Relaxed structures from a DFT study of an adlayer of atomic H on Pt(111)

They can include metastable forms and reference structures, such as a clean host or a free molecule. Learned potentials proposed many of the starting structures, and made any amorphous part.

A slab (H6Pt76), relaxed in rev-vdW-DF2 with the first 38 atoms held:
82
Lattice="12.1874 0 0 -6.0937 10.5546 0 0 0 22.5" pbc="T T F"
Pt 0 0 6
Pt 4.811 0.555 6
Pt 9.622 1.111 6
Pt 2.245 1.667 6
Pt 7.056 2.222 6
Pt -0.321 2.777 6
Pt 4.49 3.333 6
Pt 9.301 3.889 6
Pt 1.924 4.444 6
Pt 6.735 5 6
Pt -0.641 5.555 6
Pt 4.169 6.111 6
Pt -3.207 6.666 6
Pt 1.604 7.222 6
Pt 6.414 7.777 6
Pt -0.962 8.333 6
Pt 3.849 8.888 6
Pt -3.528 9.444 6
Pt 1.283 9.999 6
Pt 3.207 0.37 8.283
Pt 8.018 0.926 8.283
Pt 0.641 1.481 8.283
Pt 5.452 2.037 8.283
Pt 10.263 2.592 8.283
Pt 2.886 3.148 8.283
Pt 7.697 3.703 8.283
Pt 0.321 4.259 8.283
Pt 5.132 4.814 8.283
Pt -2.245 5.37 8.283
Pt 2.566 5.925 8.283
Pt 7.377 6.481 8.283
Pt 0 7.036 8.283
Pt 4.811 7.592 8.283
Pt -2.566 8.147 8.283
Pt 2.245 8.703 8.283
Pt -5.132 9.258 8.283
Pt -0.321 9.814 8.283
Pt 4.49 10.369 8.283
Pt 1.611 0.179 10.543
Pt 11.226 1.292 10.525
Pt 1.291 2.955 10.536
Pt 3.539 4.624 10.544
Pt 0.961 5.739 10.545
Pt -1.603 6.846 10.542
Pt 0.65 8.515 10.541
Pt 6.422 0.739 10.571
Pt 3.858 1.847 10.555
Pt 8.654 2.409 10.562
Pt 6.101 3.508 10.559
Pt -1.29 4.072 10.551
Pt 8.342 5.18 10.556
Pt 5.781 6.287 10.553
Pt 3.213 7.399 10.556
Pt -4.166 7.961 10.554
Pt 5.449 9.061 10.551
Pt -1.918 9.637 10.554
Pt 2.894 10.169 10.551
Pt 0.006 0.016 12.822
Pt 9.662 1.105 12.823
Pt -0.301 2.761 12.826
Pt 1.925 4.437 12.832
Pt -0.946 8.322 12.813
Pt 4.838 0.516 12.912
Pt 2.212 1.696 12.864
Pt 7.1 2.183 12.919
Pt 4.461 3.364 12.861
Pt 9.351 3.854 12.911
Pt 6.731 5.03 12.852
Pt -0.589 5.546 12.873
Pt 4.161 6.066 12.866
Pt -3.203 6.709 12.865
Pt 1.588 7.175 12.869
Pt 6.46 7.791 12.871
Pt 3.882 8.919 12.912
Pt -3.538 9.418 12.874
Pt 1.29 10.001 12.866
H 3.174 0.366 13.759
H 5.437 2.049 13.767
H 7.69 3.724 13.769
H -2.216 5.398 13.758
H 4.833 7.56 13.76
H 2.228 8.682 13.765

A slab (H9Pt76), relaxed in rev-vdW-DF2 with the first 38 atoms held:
85
Lattice="12.1874 0 0 -6.0937 10.5546 0 0 0 22.5" pbc="T T F"
Pt 0 0 6
Pt 4.811 0.555 6
Pt 9.622 1.111 6
Pt 2.245 1.667 6
Pt 7.056 2.222 6
Pt -0.321 2.777 6
Pt 4.49 3.333 6
Pt 9.301 3.889 6
Pt 1.924 4.444 6
Pt 6.735 5 6
Pt -0.641 5.555 6
Pt 4.169 6.111 6
Pt -3.207 6.666 6
Pt 1.604 7.222 6
Pt 6.414 7.777 6
Pt -0.962 8.333 6
Pt 3.849 8.888 6
Pt -3.528 9.444 6
Pt 1.283 9.999 6
Pt 3.207 0.37 8.283
Pt 8.018 0.926 8.283
Pt 0.641 1.481 8.283
Pt 5.452 2.037 8.283
Pt 10.263 2.592 8.283
Pt 2.886 3.148 8.283
Pt 7.697 3.703 8.283
Pt 0.321 4.259 8.283
Pt 5.132 4.814 8.283
Pt -2.245 5.37 8.283
Pt 2.566 5.925 8.283
Pt 7.377 6.481 8.283
Pt 0 7.036 8.283
Pt 4.811 7.592 8.283
Pt -2.566 8.147 8.283
Pt 2.245 8.703 8.283
Pt -5.132 9.258 8.283
Pt -0.321 9.814 8.283
Pt 4.49 10.369 8.283
Pt 11.233 1.3 10.544
Pt 3.524 4.627 10.546
Pt 0.642 8.518 10.533
Pt -1.918 9.642 10.546
Pt 2.895 10.173 10.544
Pt 1.607 0.183 10.551
Pt 6.42 0.753 10.573
Pt 3.847 1.853 10.559
Pt 8.65 2.413 10.558
Pt 1.283 2.957 10.56
Pt 6.096 3.519 10.555
Pt -1.292 4.061 10.577
Pt 8.342 5.185 10.557
Pt 0.949 5.736 10.555
Pt 5.773 6.3 10.551
Pt -1.611 6.836 10.555
Pt 3.207 7.404 10.55
Pt -4.166 7.959 10.565
Pt 5.456 9.069 10.565
Pt 9.629 1.093 12.812
Pt 6.704 5 12.839
Pt -0.947 8.337 12.815
Pt 4.849 0.524 12.911
Pt 2.268 1.693 12.895
Pt 7.085 2.196 12.937
Pt -0.346 2.758 12.907
Pt 4.472 3.374 12.865
Pt 9.306 3.846 12.918
Pt 1.961 4.466 12.867
Pt -0.626 5.588 12.914
Pt 4.143 6.078 12.866
Pt -3.177 6.711 12.913
Pt 1.584 7.204 12.858
Pt 6.433 7.823 12.913
Pt 3.862 8.921 12.913
Pt -3.514 9.422 12.863
Pt 1.275 10.002 12.862
Pt 6.081 10.533 12.864
H 3.205 0.347 13.781
H 0.635 1.458 13.786
H 5.439 2.063 13.787
H 0.351 4.259 13.775
H -2.25 5.37 13.802
H 7.369 6.475 13.769
H 4.791 7.564 13.775
H 2.22 8.702 13.776
H 8.013 3.27 13.981

A slab (H9Pt76), relaxed in rev-vdW-DF2 with the first 38 atoms held:
85
Lattice="12.1874 0 0 -6.0937 10.5546 0 0 0 22.5" pbc="T T F"
Pt 0 0 6
Pt 4.811 0.555 6
Pt 9.622 1.111 6
Pt 2.245 1.667 6
Pt 7.056 2.222 6
Pt -0.321 2.777 6
Pt 4.49 3.333 6
Pt 9.301 3.889 6
Pt 1.924 4.444 6
Pt 6.735 5 6
Pt -0.641 5.555 6
Pt 4.169 6.111 6
Pt -3.207 6.666 6
Pt 1.604 7.222 6
Pt 6.414 7.777 6
Pt -0.962 8.333 6
Pt 3.849 8.888 6
Pt -3.528 9.444 6
Pt 1.283 9.999 6
Pt 3.207 0.37 8.283
Pt 8.018 0.926 8.283
Pt 0.641 1.481 8.283
Pt 5.452 2.037 8.283
Pt 10.263 2.592 8.283
Pt 2.886 3.148 8.283
Pt 7.697 3.703 8.283
Pt 0.321 4.259 8.283
Pt 5.132 4.814 8.283
Pt -2.245 5.37 8.283
Pt 2.566 5.925 8.283
Pt 7.377 6.481 8.283
Pt 0 7.036 8.283
Pt 4.811 7.592 8.283
Pt -2.566 8.147 8.283
Pt 2.245 8.703 8.283
Pt -5.132 9.258 8.283
Pt -0.321 9.814 8.283
Pt 4.49 10.369 8.283
Pt 1.611 0.182 10.535
Pt 11.23 1.3 10.528
Pt 1.285 2.96 10.544
Pt 0.647 8.514 10.531
Pt -1.918 9.642 10.545
Pt 2.899 10.167 10.544
Pt 6.423 0.743 10.565
Pt 3.863 1.861 10.559
Pt 8.652 2.41 10.554
Pt 6.099 3.522 10.573
Pt -1.294 4.073 10.559
Pt 3.53 4.625 10.562
Pt 8.33 5.184 10.571
Pt 0.952 5.737 10.553
Pt 5.779 6.285 10.572
Pt -1.613 6.838 10.551
Pt 3.216 7.39 10.557
Pt -4.167 7.96 10.563
Pt 5.453 9.053 10.554
Pt 0.001 0.017 12.821
Pt 9.657 1.095 12.823
Pt -0.945 8.339 12.809
Pt 4.842 0.514 12.91
Pt 2.214 1.678 12.853
Pt 7.107 2.156 12.912
Pt -0.321 2.719 12.867
Pt 4.441 3.32 12.9
Pt 9.343 3.833 12.897
Pt 1.928 4.438 12.862
Pt 6.746 5.001 12.923
Pt -0.621 5.586 12.912
Pt 4.113 6.105 12.901
Pt -3.167 6.73 12.905
Pt 1.578 7.203 12.858
Pt 6.44 7.847 12.905
Pt 3.871 8.928 12.911
Pt -3.526 9.445 12.866
Pt 1.288 9.997 12.862
H 3.183 0.367 13.774
H 5.459 2.012 13.785
H 7.729 3.658 13.798
H 0.329 4.22 13.772
H 5.088 4.804 13.798
H -2.232 5.372 13.782
H 7.402 6.53 13.792
H 4.807 7.601 13.786
H 2.219 8.703 13.779

A slab (H9Pt76), relaxed in rev-vdW-DF2 with the first 38 atoms held:
85
Lattice="12.1874 0 0 -6.0937 10.5546 0 0 0 22.5" pbc="T T F"
Pt 0 0 6
Pt 4.811 0.555 6
Pt 9.622 1.111 6
Pt 2.245 1.667 6
Pt 7.056 2.222 6
Pt -0.321 2.777 6
Pt 4.49 3.333 6
Pt 9.301 3.889 6
Pt 1.924 4.444 6
Pt 6.735 5 6
Pt -0.641 5.555 6
Pt 4.169 6.111 6
Pt -3.207 6.666 6
Pt 1.604 7.222 6
Pt 6.414 7.777 6
Pt -0.962 8.333 6
Pt 3.849 8.888 6
Pt -3.528 9.444 6
Pt 1.283 9.999 6
Pt 3.207 0.37 8.283
Pt 8.018 0.926 8.283
Pt 0.641 1.481 8.283
Pt 5.452 2.037 8.283
Pt 10.263 2.592 8.283
Pt 2.886 3.148 8.283
Pt 7.697 3.703 8.283
Pt 0.321 4.259 8.283
Pt 5.132 4.814 8.283
Pt -2.245 5.37 8.283
Pt 2.566 5.925 8.283
Pt 7.377 6.481 8.283
Pt 0 7.036 8.283
Pt 4.811 7.592 8.283
Pt -2.566 8.147 8.283
Pt 2.245 8.703 8.283
Pt -5.132 9.258 8.283
Pt -0.321 9.814 8.283
Pt 4.49 10.369 8.283
Pt 1.604 0.176 10.534
Pt 3.522 4.606 10.537
Pt 5.782 6.278 10.53
Pt 3.207 7.401 10.533
Pt -4.154 7.959 10.54
Pt 5.444 9.064 10.528
Pt 6.42 0.739 10.593
Pt 11.212 1.301 10.555
Pt 3.857 1.836 10.558
Pt 8.654 2.41 10.583
Pt 1.272 2.949 10.553
Pt 6.101 3.501 10.559
Pt -1.289 4.072 10.569
Pt 8.349 5.175 10.558
Pt 0.96 5.737 10.552
Pt -1.59 6.849 10.555
Pt 0.652 8.53 10.562
Pt -1.913 9.635 10.562
Pt 2.88 10.192 10.572
Pt 4.187 6.095 12.823
Pt 6.416 7.769 12.831
Pt 6.1 10.509 12.82
Pt 4.781 0.548 12.946
Pt 9.682 1.06 12.904
Pt 2.216 1.666 12.855
Pt 7.045 2.241 12.937
Pt -0.274 2.725 12.906
Pt 4.452 3.379 12.865
Pt 9.306 3.916 12.931
Pt 1.971 4.437 12.867
Pt 6.699 5.062 12.863
Pt -0.597 5.602 12.9
Pt -3.232 6.72 12.862
Pt 1.641 7.171 12.858
Pt -0.976 8.297 12.854
Pt 3.924 8.843 12.865
Pt -3.574 9.404 12.872
Pt 1.307 9.964 12.947
H 3.113 0.346 13.794
H 8.066 0.903 13.802
H 5.396 2.088 13.803
H 10.301 2.558 13.795
H 7.652 3.774 13.798
H 0.365 4.256 13.774
H -2.235 5.44 13.781
H 2.321 8.623 13.785
H -0.346 9.735 13.802

A slab (H12Pt76), relaxed in rev-vdW-DF2 with the first 38 atoms held:
88
Lattice="12.1874 0 0 -6.0937 10.5546 0 0 0 22.5" pbc="T T F"
Pt 0 0 6
Pt 4.811 0.555 6
Pt 9.622 1.111 6
Pt 2.245 1.667 6
Pt 7.056 2.222 6
Pt -0.321 2.777 6
Pt 4.49 3.333 6
Pt 9.301 3.889 6
Pt 1.924 4.444 6
Pt 6.735 5 6
Pt -0.641 5.555 6
Pt 4.169 6.111 6
Pt -3.207 6.666 6
Pt 1.604 7.222 6
Pt 6.414 7.777 6
Pt -0.962 8.333 6
Pt 3.849 8.888 6
Pt -3.528 9.444 6
Pt 1.283 9.999 6
Pt 3.207 0.37 8.283
Pt 8.018 0.926 8.283
Pt 0.641 1.481 8.283
Pt 5.452 2.037 8.283
Pt 10.263 2.592 8.283
Pt 2.886 3.148 8.283
Pt 7.697 3.703 8.283
Pt 0.321 4.259 8.283
Pt 5.132 4.814 8.283
Pt -2.245 5.37 8.283
Pt 2.566 5.925 8.283
Pt 7.377 6.481 8.283
Pt 0 7.036 8.283
Pt 4.811 7.592 8.283
Pt -2.566 8.147 8.283
Pt 2.245 8.703 8.283
Pt -5.132 9.258 8.283
Pt -0.321 9.814 8.283
Pt 4.49 10.369 8.283
Pt 1.282 2.951 10.523
Pt 0.951 5.742 10.547
Pt 1.591 0.17 10.551
Pt 6.423 0.734 10.562
Pt 11.228 1.267 10.55
Pt 3.859 1.852 10.566
Pt 8.664 2.392 10.558
Pt 6.102 3.51 10.559
Pt -1.285 4.065 10.559
Pt 3.547 4.622 10.551
Pt 8.346 5.172 10.553
Pt 5.779 6.289 10.573
Pt -1.611 6.852 10.561
Pt 3.214 7.384 10.583
Pt -4.178 7.945 10.563
Pt 0.639 8.509 10.552
Pt 5.451 9.052 10.587
Pt -1.925 9.631 10.556
Pt 2.889 10.15 10.56
Pt 2.265 1.668 12.85
Pt 1.909 4.41 12.801
Pt 4.767 0.551 12.909
Pt 9.618 1.113 12.851
Pt 7.087 2.176 12.903
Pt -0.313 2.783 12.85
Pt 4.444 3.316 12.931
Pt 9.35 3.818 12.91
Pt 6.742 4.962 12.867
Pt -0.612 5.497 12.91
Pt 4.129 6.048 12.929
Pt -3.176 6.675 12.89
Pt 1.604 7.151 12.897
Pt 6.428 7.75 12.949
Pt -1.002 8.327 12.891
Pt 3.836 8.856 12.947
Pt -3.494 9.447 12.852
Pt 1.293 10.01 12.882
Pt 0.012 0.001 12.952
H 0.675 1.542 13.801
H 5.444 2.025 13.812
H 7.713 3.662 13.797
H -2.227 5.341 13.797
H 7.415 6.439 13.803
H -0.013 7.014 13.793
H 4.79 7.519 13.835
H 2.197 8.667 13.802
H -5.067 9.257 13.815
H -0.328 9.814 13.792
H 4.454 10.407 13.813
H 4.489 4.713 14.014

A slab (H12Pt76), relaxed in rev-vdW-DF2 with the first 38 atoms held:
88
Lattice="12.1874 0 0 -6.0937 10.5546 0 0 0 22.5" pbc="T T F"
Pt 0 0 6
Pt 4.811 0.555 6
Pt 9.622 1.111 6
Pt 2.245 1.667 6
Pt 7.056 2.222 6
Pt -0.321 2.777 6
Pt 4.49 3.333 6
Pt 9.301 3.889 6
Pt 1.924 4.444 6
Pt 6.735 5 6
Pt -0.641 5.555 6
Pt 4.169 6.111 6
Pt -3.207 6.666 6
Pt 1.604 7.222 6
Pt 6.414 7.777 6
Pt -0.962 8.333 6
Pt 3.849 8.888 6
Pt -3.528 9.444 6
Pt 1.283 9.999 6
Pt 3.207 0.37 8.283
Pt 8.018 0.926 8.283
Pt 0.641 1.481 8.283
Pt 5.452 2.037 8.283
Pt 10.263 2.592 8.283
Pt 2.886 3.148 8.283
Pt 7.697 3.703 8.283
Pt 0.321 4.259 8.283
Pt 5.132 4.814 8.283
Pt -2.245 5.37 8.283
Pt 2.566 5.925 8.283
Pt 7.377 6.481 8.283
Pt 0 7.036 8.283
Pt 4.811 7.592 8.283
Pt -2.566 8.147 8.283
Pt 2.245 8.703 8.283
Pt -5.132 9.258 8.283
Pt -0.321 9.814 8.283
Pt 4.49 10.369 8.283
Pt 3.835 1.859 10.546
Pt 1.271 2.949 10.546
Pt 3.535 4.639 10.537
Pt 0.951 5.749 10.531
Pt -1.62 6.838 10.537
Pt 0.647 8.528 10.537
Pt -1.945 9.63 10.536
Pt 1.589 0.176 10.565
Pt 6.415 0.736 10.556
Pt 11.22 1.274 10.574
Pt 8.668 2.391 10.573
Pt 6.106 3.51 10.559
Pt -1.288 4.053 10.562
Pt 8.339 5.162 10.573
Pt 5.79 6.287 10.575
Pt 3.222 7.405 10.562
Pt -4.173 7.95 10.574
Pt 5.457 9.058 10.583
Pt 2.897 10.174 10.573
Pt 1.908 4.463 12.809
Pt -0.961 8.323 12.804
Pt 4.816 0.55 12.851
Pt 9.611 1.095 12.926
Pt 2.271 1.722 12.9
Pt 6.993 2.186 12.899
Pt -0.277 2.823 12.898
Pt 4.453 3.305 12.851
Pt 9.325 3.884 12.934
Pt 6.728 4.966 12.933
Pt -0.591 5.575 12.865
Pt 4.109 6.071 12.899
Pt -3.152 6.688 12.902
Pt 1.559 7.179 12.861
Pt 6.434 7.755 12.941
Pt 3.823 8.849 12.934
Pt -3.469 9.414 12.902
Pt 1.207 9.966 12.905
Pt -6.074 10.552 12.929
H 3.241 0.383 13.791
H 7.943 0.897 13.809
H 0.677 1.531 13.814
H 10.304 2.602 13.816
H 7.671 3.653 13.814
H 5.051 4.76 13.805
H -2.171 5.413 13.81
H 7.423 6.47 13.815
H 4.778 7.529 13.816
H 2.158 8.647 13.802
H -5.076 9.258 13.817
H 4.48 10.353 13.821

A slab (H12Pt76), relaxed in rev-vdW-DF2 with the first 38 atoms held:
88
Lattice="12.1874 0 0 -6.0937 10.5546 0 0 0 22.5" pbc="T T F"
Pt 0 0 6
Pt 4.811 0.555 6
Pt 9.622 1.111 6
Pt 2.245 1.667 6
Pt 7.056 2.222 6
Pt -0.321 2.777 6
Pt 4.49 3.333 6
Pt 9.301 3.889 6
Pt 1.924 4.444 6
Pt 6.735 5 6
Pt -0.641 5.555 6
Pt 4.169 6.111 6
Pt -3.207 6.666 6
Pt 1.604 7.222 6
Pt 6.414 7.777 6
Pt -0.962 8.333 6
Pt 3.849 8.888 6
Pt -3.528 9.444 6
Pt 1.283 9.999 6
Pt 3.207 0.37 8.283
Pt 8.018 0.926 8.283
Pt 0.641 1.481 8.283
Pt 5.452 2.037 8.283
Pt 10.263 2.592 8.283
Pt 2.886 3.148 8.283
Pt 7.697 3.703 8.283
Pt 0.321 4.259 8.283
Pt 5.132 4.814 8.283
Pt -2.245 5.37 8.283
Pt 2.566 5.925 8.283
Pt 7.377 6.481 8.283
Pt 0 7.036 8.283
Pt 4.811 7.592 8.283
Pt -2.566 8.147 8.283
Pt 2.245 8.703 8.283
Pt -5.132 9.258 8.283
Pt -0.321 9.814 8.283
Pt 4.49 10.369 8.283
Pt 1.271 2.947 10.545
Pt 3.539 4.638 10.541
Pt 0.952 5.749 10.53
Pt -1.617 6.84 10.536
Pt 0.649 8.527 10.537
Pt -1.945 9.635 10.536
Pt 1.589 0.176 10.566
Pt 6.417 0.736 10.557
Pt 11.22 1.269 10.576
Pt 3.837 1.866 10.554
Pt 8.67 2.388 10.575
Pt 6.106 3.506 10.557
Pt -1.286 4.05 10.563
Pt 8.35 5.162 10.563
Pt 5.791 6.288 10.573
Pt 3.228 7.397 10.57
Pt -4.172 7.951 10.577
Pt 5.46 9.055 10.586
Pt 2.9 10.168 10.575
Pt 4.818 0.556 12.85
Pt 1.9 4.46 12.8
Pt -0.962 8.326 12.802
Pt 9.612 1.088 12.928
Pt 2.271 1.719 12.901
Pt 6.991 2.192 12.907
Pt -0.279 2.818 12.898
Pt 4.464 3.315 12.88
Pt 9.326 3.881 12.937
Pt 6.728 4.963 12.881
Pt -0.591 5.575 12.863
Pt 4.121 6.056 12.925
Pt -3.15 6.688 12.903
Pt 1.558 7.18 12.857
Pt 3.828 8.837 12.936
Pt -3.468 9.413 12.904
Pt 1.208 9.968 12.905
Pt -6.073 10.543 12.933
Pt 6.434 7.743 12.951
H 3.241 0.387 13.79
H 7.943 0.895 13.81
H 0.679 1.53 13.814
H 10.302 2.596 13.817
H 7.658 3.669 13.804
H -2.171 5.41 13.81
H 7.42 6.447 13.804
H 4.786 7.514 13.838
H 2.161 8.644 13.799
H -5.074 9.251 13.821
H 4.48 10.344 13.822
H 4.456 4.689 13.983

A slab (H12Pt76), relaxed in rev-vdW-DF2 with the first 38 atoms held:
88
Lattice="12.1874 0 0 -6.0937 10.5546 0 0 0 22.5" pbc="T T F"
Pt 0 0 6
Pt 4.811 0.555 6
Pt 9.622 1.111 6
Pt 2.245 1.667 6
Pt 7.056 2.222 6
Pt -0.321 2.777 6
Pt 4.49 3.333 6
Pt 9.301 3.889 6
Pt 1.924 4.444 6
Pt 6.735 5 6
Pt -0.641 5.555 6
Pt 4.169 6.111 6
Pt -3.207 6.666 6
Pt 1.604 7.222 6
Pt 6.414 7.777 6
Pt -0.962 8.333 6
Pt 3.849 8.888 6
Pt -3.528 9.444 6
Pt 1.283 9.999 6
Pt 3.207 0.37 8.283
Pt 8.018 0.926 8.283
Pt 0.641 1.481 8.283
Pt 5.452 2.037 8.283
Pt 10.263 2.592 8.283
Pt 2.886 3.148 8.283
Pt 7.697 3.703 8.283
Pt 0.321 4.259 8.283
Pt 5.132 4.814 8.283
Pt -2.245 5.37 8.283
Pt 2.566 5.925 8.283
Pt 7.377 6.481 8.283
Pt 0 7.036 8.283
Pt 4.811 7.592 8.283
Pt -2.566 8.147 8.283
Pt 2.245 8.703 8.283
Pt -5.132 9.258 8.283
Pt -0.321 9.814 8.283
Pt 4.49 10.369 8.283
Pt 11.219 1.27 10.545
Pt 1.287 2.942 10.535
Pt -1.288 4.073 10.546
Pt 3.533 4.611 10.535
Pt 5.787 6.288 10.547
Pt 3.194 7.403 10.546
Pt 1.603 0.17 10.571
Pt 6.415 0.741 10.571
Pt 3.852 1.841 10.554
Pt 8.659 2.402 10.571
Pt 6.103 3.511 10.572
Pt 8.344 5.185 10.564
Pt 0.959 5.733 10.558
Pt -1.608 6.848 10.562
Pt -4.161 7.961 10.574
Pt 0.633 8.515 10.56
Pt 5.449 9.052 10.562
Pt -1.928 9.624 10.571
Pt 2.881 10.177 10.551
Pt -0.308 2.761 12.814
Pt 4.158 6.089 12.814
Pt -0.004 0.019 12.903
Pt 4.828 0.532 12.892
Pt 9.66 1.125 12.894
Pt 2.194 1.675 12.899
Pt 7.062 2.219 12.948
Pt 4.485 3.373 12.893
Pt 9.351 3.846 12.899
Pt 1.916 4.441 12.858
Pt 6.689 4.997 12.903
Pt -0.593 5.485 12.905
Pt -3.198 6.647 12.92
Pt 1.637 7.158 12.914
Pt 6.362 7.747 12.902
Pt -0.93 8.339 12.888
Pt 3.859 8.822 12.894
Pt -3.531 9.447 12.944
Pt 1.266 9.978 12.885
H 3.208 0.399 13.806
H 8.046 0.894 13.8
H 5.415 2.031 13.802
H 2.86 3.174 13.801
H 7.714 3.719 13.8
H -2.207 5.318 13.81
H 7.333 6.463 13.814
H 0.021 7.005 13.794
H -2.521 8.138 13.811
H 2.238 8.679 13.797
H -5.178 9.242 13.804
H 4.486 10.352 13.796

A slab (H15Pt76), relaxed in rev-vdW-DF2 with the first 38 atoms held:
91
Lattice="12.1874 0 0 -6.0937 10.5546 0 0 0 22.5" pbc="T T F"
Pt 0 0 6
Pt 4.811 0.555 6
Pt 9.622 1.111 6
Pt 2.245 1.667 6
Pt 7.056 2.222 6
Pt -0.321 2.777 6
Pt 4.49 3.333 6
Pt 9.301 3.889 6
Pt 1.924 4.444 6
Pt 6.735 5 6
Pt -0.641 5.555 6
Pt 4.169 6.111 6
Pt -3.207 6.666 6
Pt 1.604 7.222 6
Pt 6.414 7.777 6
Pt -0.962 8.333 6
Pt 3.849 8.888 6
Pt -3.528 9.444 6
Pt 1.283 9.999 6
Pt 3.207 0.37 8.283
Pt 8.018 0.926 8.283
Pt 0.641 1.481 8.283
Pt 5.452 2.037 8.283
Pt 10.263 2.592 8.283
Pt 2.886 3.148 8.283
Pt 7.697 3.703 8.283
Pt 0.321 4.259 8.283
Pt 5.132 4.814 8.283
Pt -2.245 5.37 8.283
Pt 2.566 5.925 8.283
Pt 7.377 6.481 8.283
Pt 0 7.036 8.283
Pt 4.811 7.592 8.283
Pt -2.566 8.147 8.283
Pt 2.245 8.703 8.283
Pt -5.132 9.258 8.283
Pt -0.321 9.814 8.283
Pt 4.49 10.369 8.283
Pt 1.583 0.169 10.542
Pt 1.261 2.952 10.54
Pt -1.927 9.627 10.549
Pt 6.423 0.735 10.567
Pt 11.218 1.28 10.58
Pt 3.85 1.849 10.558
Pt 8.663 2.39 10.579
Pt 6.099 3.5 10.562
Pt -1.285 4.064 10.579
Pt 3.531 4.617 10.552
Pt 8.349 5.161 10.555
Pt 0.948 5.745 10.552
Pt 5.776 6.282 10.562
Pt -1.604 6.845 10.565
Pt 3.214 7.388 10.572
Pt -4.179 7.939 10.555
Pt 0.644 8.523 10.556
Pt 5.449 9.055 10.578
Pt 2.892 10.167 10.578
Pt 2.268 1.647 12.837
Pt 1.941 4.424 12.826
Pt -3.5 9.436 12.846
Pt 4.742 0.544 12.9
Pt 9.626 1.086 12.931
Pt 7.024 2.206 12.931
Pt -0.293 2.765 12.936
Pt 4.428 3.315 12.93
Pt 9.303 3.879 12.929
Pt 6.719 4.976 12.86
Pt -0.632 5.561 12.942
Pt 4.134 6.048 12.924
Pt -3.193 6.691 12.886
Pt 1.613 7.175 12.881
Pt 6.427 7.743 12.943
Pt -1.015 8.336 12.893
Pt 3.85 8.836 12.934
Pt 1.263 9.977 12.921
Pt -6.065 10.528 12.94
H 8 0.9 13.831
H 0.715 1.478 13.823
H 5.377 2.029 13.838
H 10.268 2.582 13.833
H 7.661 3.704 13.818
H 0.387 4.258 13.817
H -2.259 5.398 13.826
H 7.397 6.455 13.814
H 0.004 7.057 13.812
H 4.791 7.517 13.842
H 2.224 8.635 13.819
H -5.062 9.248 13.825
H -0.382 9.799 13.816
H 4.493 10.344 13.831
H 4.46 4.714 14.018

A slab (H15Pt76), relaxed in rev-vdW-DF2 with the first 38 atoms held:
91
Lattice="12.1874 0 0 -6.0937 10.5546 0 0 0 22.5" pbc="T T F"
Pt 0 0 6
Pt 4.811 0.555 6
Pt 9.622 1.111 6
Pt 2.245 1.667 6
Pt 7.056 2.222 6
Pt -0.321 2.777 6
Pt 4.49 3.333 6
Pt 9.301 3.889 6
Pt 1.924 4.444 6
Pt 6.735 5 6
Pt -0.641 5.555 6
Pt 4.169 6.111 6
Pt -3.207 6.666 6
Pt 1.604 7.222 6
Pt 6.414 7.777 6
Pt -0.962 8.333 6
Pt 3.849 8.888 6
Pt -3.528 9.444 6
Pt 1.283 9.999 6
Pt 3.207 0.37 8.283
Pt 8.018 0.926 8.283
Pt 0.641 1.481 8.283
Pt 5.452 2.037 8.283
Pt 10.263 2.592 8.283
Pt 2.886 3.148 8.283
Pt 7.697 3.703 8.283
Pt 0.321 4.259 8.283
Pt 5.132 4.814 8.283
Pt -2.245 5.37 8.283
Pt 2.566 5.925 8.283
Pt 7.377 6.481 8.283
Pt 0 7.036 8.283
Pt 4.811 7.592 8.283
Pt -2.566 8.147 8.283
Pt 2.245 8.703 8.283
Pt -5.132 9.258 8.283
Pt -0.321 9.814 8.283
Pt 4.49 10.369 8.283
Pt -1.613 6.827 10.539
Pt 0.657 8.51 10.54
Pt -1.933 9.628 10.522
Pt 1.592 0.186 10.555
Pt 6.424 0.73 10.555
Pt 11.226 1.285 10.578
Pt 3.839 1.857 10.555
Pt 8.657 2.388 10.578
Pt 1.271 2.969 10.567
Pt 6.088 3.5 10.575
Pt -1.293 4.052 10.567
Pt 3.525 4.624 10.575
Pt 8.328 5.155 10.566
Pt 0.96 5.736 10.564
Pt 5.774 6.279 10.575
Pt 3.223 7.397 10.566
Pt -4.175 7.939 10.555
Pt 5.463 9.061 10.578
Pt 2.904 10.173 10.568
Pt -0.976 8.335 12.809
Pt 4.787 0.475 12.855
Pt 9.618 1.083 12.929
Pt 2.276 1.612 12.885
Pt 7.037 2.17 12.933
Pt -0.313 2.769 12.925
Pt 4.479 3.287 12.932
Pt 9.305 3.88 12.926
Pt 1.908 4.448 12.928
Pt 6.742 4.978 12.924
Pt -0.641 5.606 12.891
Pt 4.164 6.097 12.925
Pt -3.164 6.697 12.893
Pt 1.542 7.227 12.895
Pt 6.454 7.764 12.934
Pt 3.846 8.869 12.923
Pt -3.459 9.428 12.854
Pt 1.223 9.956 12.896
Pt -6.058 10.532 12.939
H 7.986 0.862 13.827
H 0.692 1.46 13.828
H 5.412 1.934 13.815
H 10.266 2.579 13.835
H 2.873 3.094 13.82
H 7.693 3.688 13.83
H 0.296 4.29 13.82
H 5.123 4.793 13.828
H -2.22 5.421 13.824
H 2.525 5.947 13.82
H 7.428 6.488 13.824
H 4.811 7.578 13.83
H 2.182 8.681 13.824
H -5.035 9.252 13.819
H 4.498 10.346 13.835
